Relaxed structures from a DFT study of the reaction SiCl3* → SiCl2* + Cl* (decomposition of an adsorbed fragment; the group's Cl moves to a surface Si atom that is two bonds from its site, and its Si atom bonds to a surface Ge atom that is two bonds from its site) at the two atoms of one dimer (Si-SiCl3 and Si-Cl) on otherwise clean Si0.5Ge0.5(001)-2×1, strained to the lattice of Si (−2.0%)

They can include metastable forms and reference structures, such as a clean host or a free molecule. Learned potentials proposed many of the starting structures, and made any amorphous part.

A slab (Cl4Ge55H32Si58), relaxed in r2SCAN+rVV10 with the first 64 atoms held:
149
Lattice="15.3748 0 0 0 15.3748 0 0 0 25" pbc="T T F"
H 1.922 0.803 6.033
H 5.766 0.766 6
H 9.609 0.803 6.033
H 13.453 0.766 6
H 1.922 3.04 6.033
H 9.609 3.04 6.033
H 5.766 3.078 6
H 13.453 3.078 6
H 1.922 4.647 6.033
H 5.766 4.647 6.033
H 9.609 4.61 6
H 13.453 4.61 6
H 1.922 6.884 6.033
H 5.766 6.884 6.033
H 9.609 6.922 6
H 13.453 6.922 6
H 1.922 8.453 6
H 5.766 8.453 6
H 9.609 8.453 6
H 13.453 8.491 6.033
H 13.453 10.728 6.033
H 1.922 10.765 6
H 5.766 10.765 6
H 9.609 10.765 6
H 1.922 12.335 6.033
H 5.766 12.335 6.033
H 9.609 12.297 6
H 13.453 12.335 6.033
H 1.922 14.571 6.033
H 5.766 14.571 6.033
H 9.609 14.609 6
H 13.453 14.571 6.033
Si 1.922 1.922 7.018
Ge 5.766 1.922 7.018
Si 9.609 1.922 7.018
Ge 13.453 1.922 7.018
Si 1.922 5.766 7.018
Si 5.766 5.766 7.018
Ge 9.609 5.766 7.018
Ge 13.453 5.766 7.018
Ge 1.922 9.609 7.018
Ge 5.766 9.609 7.018
Ge 9.609 9.609 7.018
Si 13.453 9.609 7.018
Si 1.922 13.453 7.018
Si 5.766 13.453 7.018
Ge 9.609 13.453 7.018
Si 13.453 13.453 7.018
Si 0 1.922 8.424
Ge 3.844 1.922 8.424
Si 7.687 1.922 8.424
Ge 11.531 1.922 8.424
Ge 0 5.766 8.424
Si 3.844 5.766 8.424
Ge 7.687 5.766 8.424
Ge 11.531 5.766 8.424
Ge 0 9.609 8.424
Si 3.844 9.609 8.424
Si 7.687 9.609 8.424
Si 11.531 9.609 8.424
Ge 0 13.453 8.424
Ge 3.844 13.453 8.424
Si 7.687 13.453 8.424
Si 11.531 13.453 8.424
Si 7.661 -0.001 9.798
Si 15.316 0.031 9.812
Ge 7.672 3.817 9.843
Ge 15.324 3.815 9.847
Si 3.896 3.871 9.797
Si 11.584 3.852 9.848
Ge 3.825 7.682 9.813
Ge 7.66 7.713 9.842
Ge 11.558 7.706 9.829
Si 15.359 7.682 9.818
Si 0.005 11.535 9.811
Ge 3.879 11.509 9.831
Si 7.696 11.529 9.768
Si 11.573 11.542 9.762
Ge 11.525 15.339 9.873
Ge 3.836 15.37 9.881
Si 1.844 0.031 11.147
Ge 1.973 3.816 11.145
Si 1.876 7.717 11.146
Si 9.615 7.695 11.14
Si 1.913 11.514 11.124
Si 9.64 11.553 11.05
Ge 9.645 3.821 11.21
Si 9.534 15.333 11.187
Si 13.458 0.017 11.292
Ge 5.754 3.848 11.339
Si 13.434 3.832 11.318
Ge 5.728 7.69 11.329
Ge 13.491 7.694 11.304
Ge 5.831 11.539 11.29
Ge 13.477 11.553 11.256
Ge 5.792 15.354 11.342
Si 9.699 9.641 12.35
Si 1.917 1.898 12.524
Si 9.583 1.86 12.545
Ge 1.91 5.788 12.539
Si 1.93 9.63 12.472
Si 9.507 13.385 12.492
Ge 1.888 13.453 12.496
Ge 9.6 5.822 12.589
Si 13.431 1.921 12.697
Si 13.549 9.634 12.692
Si 13.501 13.489 12.686
Ge 5.71 1.916 12.829
Ge 13.476 5.744 12.798
Ge 5.75 5.782 12.847
Ge 5.746 9.62 12.779
Ge 5.794 13.423 12.859
Si 7.908 9.632 13.787
Ge 11.521 9.569 13.912
Ge 11.447 13.435 13.912
Ge 0.037 1.876 14.042
Si 0.123 9.546 13.995
Si 3.693 9.715 14.048
Ge 7.777 1.771 14.144
Si 3.675 2.002 14.092
Ge 11.463 2.063 14.083
Si 0.089 5.926 14.13
Si 3.721 13.28 14.082
Si 0.028 13.587 14.076
Ge 3.743 5.645 14.226
Ge 11.441 5.706 14.162
Si 7.826 13.439 14.178
Ge 7.751 5.897 14.274
Si 2.8 7.714 14.826
Si 0.927 11.579 14.768
Ge 10.489 0.022 14.921
Si 0.947 3.903 14.853
Ge 2.84 15.315 14.891
Ge 8.765 3.819 15.037
Ge 10.81 11.486 15.206
Si 10.888 7.734 15.264
Si 8.506 7.961 15.316
Si 8.37 11.374 15.277
Si 0.573 7.779 15.533
Si 8.217 15.277 15.647
Ge 0.458 0.01 15.698
Si 11.068 3.849 15.667
Ge 3.187 11.499 15.664
Ge 3.204 3.751 15.762
Si 7.827 9.653 16.865
Cl 5.774 9.504 17.101
Cl 11.693 7.848 17.166
Cl 11.732 11.63 17.178
Cl 8.652 9.722 18.737

A slab (Cl4Ge55H34Si58), relaxed in r2SCAN+rVV10 with the first 64 atoms held:
151
Lattice="15.3748 0 0 0 15.3748 0 0 0 25" pbc="T T F"
H 1.922 0.803 6.033
H 5.766 0.766 6
H 9.609 0.803 6.033
H 13.453 0.766 6
H 1.922 3.04 6.033
H 9.609 3.04 6.033
H 5.766 3.078 6
H 13.453 3.078 6
H 1.922 4.647 6.033
H 5.766 4.647 6.033
H 9.609 4.61 6
H 13.453 4.61 6
H 1.922 6.884 6.033
H 5.766 6.884 6.033
H 9.609 6.921 6
H 13.453 6.921 6
H 1.922 8.453 6
H 5.766 8.453 6
H 9.609 8.453 6
H 13.453 8.491 6.033
H 13.453 10.728 6.033
H 1.922 10.765 6
H 5.766 10.765 6
H 9.609 10.765 6
H 1.922 12.335 6.033
H 5.766 12.335 6.033
H 9.609 12.297 6
H 13.453 12.335 6.033
H 1.922 14.571 6.033
H 5.766 14.571 6.033
H 9.609 14.609 6
H 13.453 14.571 6.033
Si 1.922 1.922 7.018
Ge 5.766 1.922 7.018
Si 9.609 1.922 7.018
Ge 13.453 1.922 7.018
Si 1.922 5.766 7.018
Si 5.766 5.766 7.018
Ge 9.609 5.766 7.018
Ge 13.453 5.766 7.018
Ge 1.922 9.609 7.018
Ge 5.766 9.609 7.018
Ge 9.609 9.609 7.018
Si 13.453 9.609 7.018
Si 1.922 13.453 7.018
Si 5.766 13.453 7.018
Ge 9.609 13.453 7.018
Si 13.453 13.453 7.018
Si 0 1.922 8.424
Ge 3.844 1.922 8.424
Si 7.687 1.922 8.424
Ge 11.531 1.922 8.424
Ge 0 5.766 8.424
Si 3.844 5.766 8.424
Ge 7.687 5.766 8.424
Ge 11.531 5.766 8.424
Ge 0 9.609 8.424
Si 3.844 9.609 8.424
Si 7.687 9.609 8.424
Si 11.531 9.609 8.424
Ge 0 13.453 8.424
Ge 3.844 13.453 8.424
Si 7.687 13.453 8.424
Si 11.531 13.453 8.424
Si 15.317 0.027 9.81
Ge 7.66 3.819 9.838
Ge 15.325 3.815 9.846
Si 3.894 3.871 9.796
Si 11.578 3.853 9.841
Ge 3.832 7.682 9.813
Ge 7.669 7.71 9.846
Ge 11.561 7.705 9.827
Si 15.365 7.684 9.815
Si 0.002 11.536 9.813
Ge 3.879 11.509 9.831
Si 7.697 11.531 9.768
Si 11.572 11.542 9.763
Si 7.666 15.372 9.801
Ge 11.522 15.338 9.873
Ge 3.839 15.37 9.882
Si 1.845 0.029 11.145
Ge 1.972 3.815 11.147
Si 1.88 7.715 11.144
Si 9.626 7.687 11.148
Si 1.913 11.513 11.122
Si 9.64 11.56 11.053
Ge 9.635 3.835 11.193
Si 9.538 15.338 11.198
Si 13.458 0.004 11.287
Ge 5.745 3.846 11.341
Si 13.428 3.829 11.307
Ge 5.732 7.683 11.331
Ge 13.496 7.704 11.295
Ge 5.831 11.538 11.29
Ge 13.474 11.555 11.261
Ge 5.794 15.357 11.344
Si 9.693 9.642 12.339
Si 1.913 1.895 12.524
Si 9.546 1.885 12.522
Ge 1.91 5.788 12.54
Si 1.929 9.628 12.469
Si 9.519 13.388 12.512
Ge 1.891 13.451 12.496
Ge 9.574 5.817 12.591
Si 13.442 1.914 12.675
Si 13.538 9.635 12.697
Si 13.489 13.486 12.702
Ge 5.716 1.912 12.833
Ge 13.495 5.748 12.773
Ge 5.747 9.618 12.776
Ge 5.755 5.779 12.853
Ge 5.797 13.422 12.858
Si 7.909 9.624 13.781
Ge 11.498 9.596 13.904
Ge 0.033 1.876 14.04
Ge 11.448 1.965 14.005
Si 0.119 9.549 13.989
Si 3.692 9.708 14.043
Ge 11.446 13.391 13.965
Ge 7.789 1.834 14.136
Si 3.674 1.996 14.085
Ge 11.461 5.783 14.117
Si 0.089 5.931 14.131
Si 3.725 13.276 14.084
Si 0.029 13.59 14.075
Ge 3.744 5.638 14.226
Si 7.827 13.428 14.185
Ge 7.767 5.848 14.258
Si 2.8 7.707 14.823
Si 0.932 11.582 14.76
Si 0.94 3.904 14.851
Ge 2.841 15.311 14.891
Ge 10.442 15.352 14.929
Si 10.836 3.843 15.327
Si 10.855 7.769 15.254
Si 8.467 7.937 15.31
Si 8.394 11.363 15.267
Ge 10.825 11.455 15.285
Ge 8.407 3.811 15.438
Si 0.572 7.785 15.532
Si 8.176 15.303 15.616
Ge 0.458 0.012 15.697
Ge 3.188 11.491 15.66
Ge 3.196 3.743 15.757
H 11.453 11.468 16.681
Si 7.824 9.653 16.849
H 7.936 3.758 16.897
Cl 11.688 7.916 17.146
Cl 5.775 9.521 17.122
Cl 11.721 3.727 17.198
Cl 8.68 9.733 18.715

A slab (Cl4Ge55H32Si58), relaxed in r2SCAN+rVV10 with the first 64 atoms held:
149
Lattice="15.3748 0 0 0 15.3748 0 0 0 25" pbc="T T F"
H 1.922 0.803 6.033
H 5.766 0.766 6
H 9.609 0.803 6.033
H 13.453 0.766 6
H 1.922 3.04 6.033
H 9.609 3.04 6.033
H 5.766 3.078 6
H 13.453 3.078 6
H 1.922 4.647 6.033
H 5.766 4.647 6.033
H 9.609 4.61 6
H 13.453 4.61 6
H 1.922 6.884 6.033
H 5.766 6.884 6.033
H 9.609 6.921 6
H 13.453 6.921 6
H 1.922 8.453 6
H 5.766 8.453 6
H 9.609 8.453 6
H 13.453 8.491 6.033
H 13.453 10.728 6.033
H 1.922 10.765 6
H 5.766 10.765 6
H 9.609 10.765 6
H 1.922 12.335 6.033
H 5.766 12.335 6.033
H 9.609 12.297 6
H 13.453 12.335 6.033
H 1.922 14.571 6.033
H 5.766 14.571 6.033
H 9.609 14.609 6
H 13.453 14.571 6.033
Si 1.922 1.922 7.018
Ge 5.766 1.922 7.018
Si 9.609 1.922 7.018
Ge 13.453 1.922 7.018
Si 1.922 5.766 7.018
Si 5.766 5.766 7.018
Ge 9.609 5.766 7.018
Ge 13.453 5.766 7.018
Ge 1.922 9.609 7.018
Ge 5.766 9.609 7.018
Ge 9.609 9.609 7.018
Si 13.453 9.609 7.018
Si 1.922 13.453 7.018
Si 5.766 13.453 7.018
Ge 9.609 13.453 7.018
Si 13.453 13.453 7.018
Si 0 1.922 8.424
Ge 3.844 1.922 8.424
Si 7.687 1.922 8.424
Ge 11.531 1.922 8.424
Ge 0 5.766 8.424
Si 3.844 5.766 8.424
Ge 7.687 5.766 8.424
Ge 11.531 5.766 8.424
Ge 0 9.609 8.424
Si 3.844 9.609 8.424
Si 7.687 9.609 8.424
Si 11.531 9.609 8.424
Ge 0 13.453 8.424
Ge 3.844 13.453 8.424
Si 7.687 13.453 8.424
Si 11.531 13.453 8.424
Si 15.318 0.027 9.808
Ge 7.659 3.819 9.839
Ge 15.324 3.815 9.846
Si 3.894 3.871 9.796
Si 11.576 3.853 9.844
Ge 3.829 7.681 9.81
Ge 7.668 7.71 9.847
Ge 11.562 7.705 9.827
Si 15.366 7.684 9.813
Si 0.003 11.536 9.812
Ge 3.879 11.509 9.83
Si 7.698 11.531 9.77
Si 11.574 11.543 9.763
Si 7.667 15.372 9.803
Ge 11.521 15.338 9.876
Ge 3.839 15.37 9.881
Si 1.845 0.03 11.144
Ge 1.972 3.815 11.147
Si 1.88 7.715 11.143
Si 9.628 7.688 11.149
Si 1.913 11.513 11.121
Si 9.643 11.563 11.054
Ge 9.632 3.833 11.197
Si 9.537 15.338 11.206
Si 13.46 0.005 11.285
Ge 5.744 3.846 11.342
Si 13.428 3.83 11.308
Ge 5.728 7.681 11.327
Ge 13.497 7.702 11.293
Ge 5.83 11.537 11.29
Ge 13.475 11.555 11.26
Ge 5.793 15.356 11.342
Si 9.689 9.647 12.339
Si 1.912 1.895 12.524
Si 9.552 1.889 12.535
Ge 1.909 5.789 12.54
Si 1.928 9.628 12.468
Si 9.513 13.383 12.521
Ge 1.891 13.451 12.494
Ge 9.579 5.812 12.596
Si 13.444 1.913 12.673
Si 13.541 9.634 12.693
Si 13.494 13.487 12.698
Ge 5.713 1.911 12.832
Ge 13.495 5.75 12.773
Ge 5.741 9.614 12.771
Ge 5.753 5.78 12.852
Ge 5.792 13.422 12.856
Si 7.901 9.621 13.776
Ge 11.506 9.591 13.903
Ge 0.032 1.875 14.041
Ge 11.459 1.969 14.013
Si 0.12 9.547 13.989
Si 3.691 9.706 14.041
Ge 11.457 13.388 13.967
Ge 7.778 1.831 14.145
Si 3.672 1.996 14.084
Ge 11.465 5.781 14.123
Si 0.089 5.93 14.13
Si 3.722 13.276 14.082
Si 0.03 13.589 14.074
Ge 3.743 5.638 14.226
Si 7.817 13.423 14.186
Ge 7.761 5.85 14.26
Si 2.798 7.706 14.822
Si 0.931 11.58 14.759
Si 0.939 3.903 14.851
Ge 2.839 15.311 14.889
Ge 10.449 15.351 14.918
Si 10.833 3.844 15.33
Si 10.853 7.768 15.253
Si 8.467 7.937 15.305
Si 8.367 11.359 15.265
Ge 10.818 11.453 15.294
Ge 8.393 3.812 15.462
Si 0.57 7.783 15.533
Si 8.183 15.295 15.609
Ge 0.456 0.011 15.697
Ge 3.188 11.49 15.658
Ge 3.196 3.743 15.756
Si 7.81 9.646 16.847
Cl 11.684 7.922 17.145
Cl 5.762 9.493 17.122
Cl 11.739 3.732 17.193
Cl 8.668 9.728 18.711
